Relaxed surfaces of Ba2ZrSe2S2 (I4/mmm)

Miller indices refer to the conventional cell with roughly a = 5.0 Å, c = 16.4 Å. A slab's termination, or an adsorbate's site, needn't be the most stable one. Unless it was free, the lattice is the bulk crystal's, which may come from another functional.

A (001) slab (4 Ba, 4 S, 4 Se and 2 Zr atoms), relaxed in r2SCAN:
14
Lattice="4.9939 0 0 0 4.9939 0 0 0 29.4646" pbc="T T F"
Se 0 0 7.87
Ba 2.497 2.497 8.415
Zr 0 0 10.551
S 2.497 0 10.604
S 0 2.497 10.604
Ba 2.497 2.497 12.935
Se 0 0 13.31
Se 2.497 2.497 16.155
Ba 0 0 16.53
S 2.497 0 18.86
S 0 2.497 18.86
Zr 2.497 2.497 18.914
Ba 0 0 21.05
Se 2.497 2.497 21.595
